Relaxed structures: Fm-3m PbSe(111) on P41212 TeO2(110)

6 cells of PbSe(111) on 2 of TeO2(110), with [11-2] along [001]; the film is strained by +3.6% and +1.0% in the plane and −2.8% along its normal. The learned potential PET-MAD placed the film on the substrate, for up to three pairs of terminations. DFT then relaxed up to 6 Å on each side of the interface, with the rest of the substrate held and the rest of the film rigid, and the same atoms of each slab alone.

The strained slab of Fm-3m PbSe(111) alone (42 Pb and 42 Se atoms), relaxed in r2SCAN+rVV10:
84
Lattice="0 7.6001 0 -13.5083 0 0 0 0 38.4" pbc="T T F"
Pb -12.373 0.453 7.467
Pb -7.868 0.451 7.466
Pb -3.365 0.451 7.469
Se -10.12 1.725 8.764
Se -5.617 1.725 8.766
Se -1.115 1.728 8.766
Se -12.371 5.711 8.873
Se -7.868 5.71 8.873
Se -3.366 5.709 8.874
Pb -10.119 6.79 10.5
Pb -5.616 6.789 10.502
Pb -1.114 6.792 10.501
Pb -12.372 3.026 10.651
Pb -7.87 3.025 10.652
Pb -3.367 3.025 10.652
Se -12.372 0.585 12.332
Se -7.869 0.585 12.332
Se -3.367 0.585 12.333
Se -10.12 4.255 12.274
Se -5.618 4.254 12.274
Se -1.115 4.255 12.273
Pb -10.122 1.74 14.033
Pb -5.619 1.74 14.033
Pb -1.116 1.74 14.033
Pb -12.373 5.54 14.033
Pb -7.87 5.54 14.033
Pb -3.368 5.54 14.033
Se -12.373 3.006 15.756
Se -7.87 3.006 15.756
Se -3.368 3.006 15.756
Se -10.122 6.806 15.756
Se -5.619 6.806 15.756
Se -1.116 6.806 15.756
Pb -12.373 0.473 17.48
Pb -7.87 0.473 17.48
Pb -3.368 0.473 17.48
Pb -10.122 4.273 17.48
Pb -5.619 4.273 17.48
Pb -1.116 4.273 17.48
Se -10.122 1.74 19.203
Se -5.619 1.74 19.203
Se -1.116 1.74 19.203
Se -12.373 5.54 19.203
Se -7.87 5.54 19.203
Se -3.368 5.54 19.203
Pb -12.373 3.006 20.927
Pb -7.87 3.006 20.927
Pb -3.368 3.006 20.927
Pb -10.122 6.806 20.927
Pb -5.619 6.806 20.927
Pb -1.116 6.806 20.927
Se -12.373 0.473 22.651
Se -7.87 0.473 22.651
Se -3.368 0.473 22.651
Se -10.122 4.273 22.651
Se -5.619 4.273 22.651
Se -1.116 4.273 22.651
Pb -10.122 1.74 24.374
Pb -5.619 1.74 24.374
Pb -1.116 1.74 24.374
Pb -12.373 5.54 24.374
Pb -7.87 5.54 24.374
Pb -3.368 5.54 24.374
Se -12.37 3.046 26.131
Se -7.868 3.046 26.131
Se -3.365 3.046 26.131
Se -10.124 6.691 26.071
Se -5.621 6.691 26.071
Se -1.118 6.691 26.071
Pb -10.116 4.247 27.773
Pb -5.613 4.247 27.773
Pb -1.111 4.247 27.773
Pb -12.378 0.482 27.905
Pb -7.875 0.482 27.905
Pb -3.372 0.482 27.905
Se -10.126 1.551 29.538
Se -5.623 1.551 29.538
Se -1.12 1.551 29.538
Se -12.368 5.604 29.638
Se -7.865 5.604 29.638
Se -3.363 5.604 29.638
Pb -10.114 6.833 30.993
Pb -5.612 6.833 30.993
Pb -1.109 6.833 30.993

The interface (96 O, 42 Pb, 42 Se and 48 Te atoms), relaxed in r2SCAN+rVV10:
228
Lattice="0 7.6001 0 -13.5083 0 0 0 0 60.48" pbc="T T F"
O -8.369 2.938 7.636
O -1.615 2.938 7.636
Te -9.871 2.231 8.333
Te -3.117 2.231 8.333
Te -7.262 7.58 8.441
Te -0.508 7.58 8.441
O -9.163 0.399 8.639
O -2.409 0.399 8.639
O -7.305 6.059 9.508
O -0.55 6.059 9.508
O -13.187 1.213 9.559
O -6.433 1.213 9.559
O -9.71 2.478 10.241
O -2.956 2.478 10.241
O -10.588 5.314 10.345
O -3.834 5.314 10.345
O -12.237 3.252 11.114
O -5.483 3.252 11.114
O -8.152 4.215 11.367
O -1.398 4.215 11.367
Te -10.238 3.938 11.492
Te -3.483 3.938 11.492
Te -13.419 1.886 11.632
Te -6.665 1.886 11.632
Te -6.966 5.653 11.589
Te -0.212 5.653 11.589
Te -10.203 7.555 11.762
Te -3.449 7.555 11.762
O -8.158 7.076 11.991
O -1.403 7.076 11.991
O -12.25 0.441 12.063
O -5.496 0.441 12.063
O -9.763 1.356 12.981
O -3.009 1.356 12.981
O -10.59 6.146 12.98
O -3.836 6.146 12.98
O -13.097 2.395 13.647
O -6.343 2.395 13.647
O -7.132 5.246 13.689
O -0.378 5.246 13.689
O -8.795 3.311 14.603
O -2.041 3.311 14.603
O -11.467 4.289 14.603
O -4.713 4.289 14.603
Te -6.754 3.8 14.856
Te 0 3.8 14.856
Te -9.977 1.9 15.011
Te -3.223 1.9 15.011
Te -10.286 5.7 15.011
Te -3.531 5.7 15.011
Te -6.754 0 15.165
Te 0 0 15.165
O -8.795 0.489 15.418
O -2.041 0.489 15.418
O -11.467 7.111 15.418
O -4.713 7.111 15.418
O -13.101 1.411 16.346
O -6.347 1.411 16.346
O -7.161 6.189 16.346
O -0.407 6.189 16.346
O -9.724 2.389 17.052
O -2.97 2.389 17.052
O -10.539 5.211 17.052
O -3.784 5.211 17.052
O -12.172 3.311 17.98
O -5.418 3.311 17.98
O -8.09 4.289 17.98
O -1.336 4.289 17.98
Te -10.131 3.8 18.233
Te -3.377 3.8 18.233
Te -13.354 1.9 18.388
Te -6.6 1.9 18.388
Te -6.909 5.7 18.388
Te -0.154 5.7 18.388
Te -10.131 0 18.542
Te -3.377 0 18.542
O -12.172 0.489 18.795
O -5.418 0.489 18.795
O -8.09 7.111 18.795
O -1.336 7.111 18.795
O -9.724 1.411 19.723
O -2.97 1.411 19.723
O -10.539 6.189 19.723
O -3.784 6.189 19.723
O -13.101 2.389 20.429
O -6.347 2.389 20.429
O -7.161 5.211 20.429
O -0.407 5.211 20.429
O -8.795 3.311 21.357
O -2.041 3.311 21.357
O -11.467 4.289 21.357
O -4.713 4.289 21.357
Te -6.754 3.8 21.61
Te 0 3.8 21.61
Te -9.977 1.9 21.765
Te -3.223 1.9 21.765
Te -10.286 5.7 21.765
Te -3.531 5.7 21.765
Te -6.754 0 21.919
Te 0 0 21.919
O -8.795 0.489 22.172
O -2.041 0.489 22.172
O -11.467 7.111 22.172
O -4.713 7.111 22.172
O -13.084 1.413 23.084
O -7.136 6.165 23.073
O -0.38 6.183 23.128
O -6.345 1.385 23.174
O -9.71 2.4 23.809
O -3.039 2.393 23.826
O -10.624 5.165 23.757
O -3.832 5.211 23.792
O -1.39 4.305 24.717
O -12.208 3.277 24.802
O -5.492 3.381 24.843
O -8.155 4.394 24.75
Te -10.175 3.812 24.984
Te -3.424 3.831 24.999
Te -6.692 1.947 25.136
Te -10.255 0.092 25.242
Te -13.448 1.89 25.165
Te -0.205 5.706 25.161
Te -6.993 5.819 25.173
Te -3.388 0.081 25.364
O -8.159 7.283 25.362
O -1.375 7.14 25.507
O -12.305 0.432 25.582
O -5.477 0.671 25.765
O -10.536 6.107 26.286
O -3.747 6.135 26.402
O -9.904 1.374 26.538
O -2.958 1.292 26.701
O -13.392 2.345 27.17
O -7.418 5.51 27.221
O -0.601 5.162 27.267
O -6.977 2.714 27.363
O -4.865 4.402 27.853
O -11.631 4.199 28.109
Te -10.163 5.435 28.218
Te 0.001 3.805 28.441
Te -6.743 4.221 28.433
Pb -4.392 1.71 28.538
Te -3.743 5.872 28.497
O -5.037 7.171 28.548
O -11.03 6.989 28.748
Pb -9.482 1.197 28.814
Pb -13.479 0.177 28.869
Se -2.232 1.471 30.491
Se -11.732 1.856 30.487
Se -6.832 1.752 30.732
Se -9.107 5.416 30.721
Se -0.115 5.564 30.786
Se -4.569 5.277 30.942
Pb -11.367 6.727 32.312
Pb -6.842 6.85 32.309
Pb -4.586 2.734 32.422
Pb -2.339 6.717 32.41
Pb -8.955 2.91 32.456
Pb -0.161 2.948 32.485
Se -9.088 0.356 34.14
Se -0.075 0.392 34.149
Se -6.855 4.13 34.091
Se -11.41 4.215 34.083
Se -4.662 0.284 34.174
Se -2.372 4.158 34.191
Pb -11.366 1.589 35.867
Pb -6.864 1.589 35.867
Pb -2.361 1.589 35.867
Pb -9.115 5.39 35.867
Pb -4.612 5.39 35.867
Pb -0.109 5.39 35.867
Se -9.115 2.856 37.591
Se -4.612 2.856 37.591
Se -0.109 2.856 37.591
Se -11.366 6.656 37.591
Se -6.864 6.656 37.591
Se -2.361 6.656 37.591
Pb -9.115 0.323 39.314
Pb -4.612 0.323 39.314
Pb -0.109 0.323 39.314
Pb -11.366 4.123 39.314
Pb -6.864 4.123 39.314
Pb -2.361 4.123 39.314
Se -11.366 1.589 41.038
Se -6.864 1.589 41.038
Se -2.361 1.589 41.038
Se -9.115 5.39 41.038
Se -4.612 5.39 41.038
Se -0.109 5.39 41.038
Pb -9.115 2.856 42.761
Pb -4.612 2.856 42.761
Pb -0.109 2.856 42.761
Pb -11.366 6.656 42.761
Pb -6.864 6.656 42.761
Pb -2.361 6.656 42.761
Se -9.115 0.323 44.485
Se -4.612 0.323 44.485
Se -0.109 0.323 44.485
Se -11.366 4.123 44.485
Se -6.864 4.123 44.485
Se -2.361 4.123 44.485
Pb -11.366 1.589 46.209
Pb -6.864 1.589 46.209
Pb -2.361 1.589 46.209
Pb -9.115 5.39 46.209
Pb -4.612 5.39 46.209
Pb -0.109 5.39 46.209
Se -11.369 6.541 47.905
Se -6.866 6.541 47.905
Se -2.363 6.541 47.905
Se -9.112 2.896 47.965
Se -4.61 2.896 47.965
Se -0.107 2.896 47.965
Pb -11.361 4.097 49.607
Pb -6.858 4.097 49.607
Pb -2.355 4.097 49.607
Pb -9.12 0.332 49.739
Pb -4.617 0.332 49.739
Pb -0.114 0.332 49.739
Se -11.37 1.401 51.372
Se -6.867 1.401 51.372
Se -2.365 1.401 51.372
Se -9.11 5.454 51.472
Se -4.607 5.454 51.472
Se -0.105 5.454 51.472
Pb -11.359 6.683 52.827
Pb -6.856 6.683 52.827
Pb -2.354 6.683 52.827
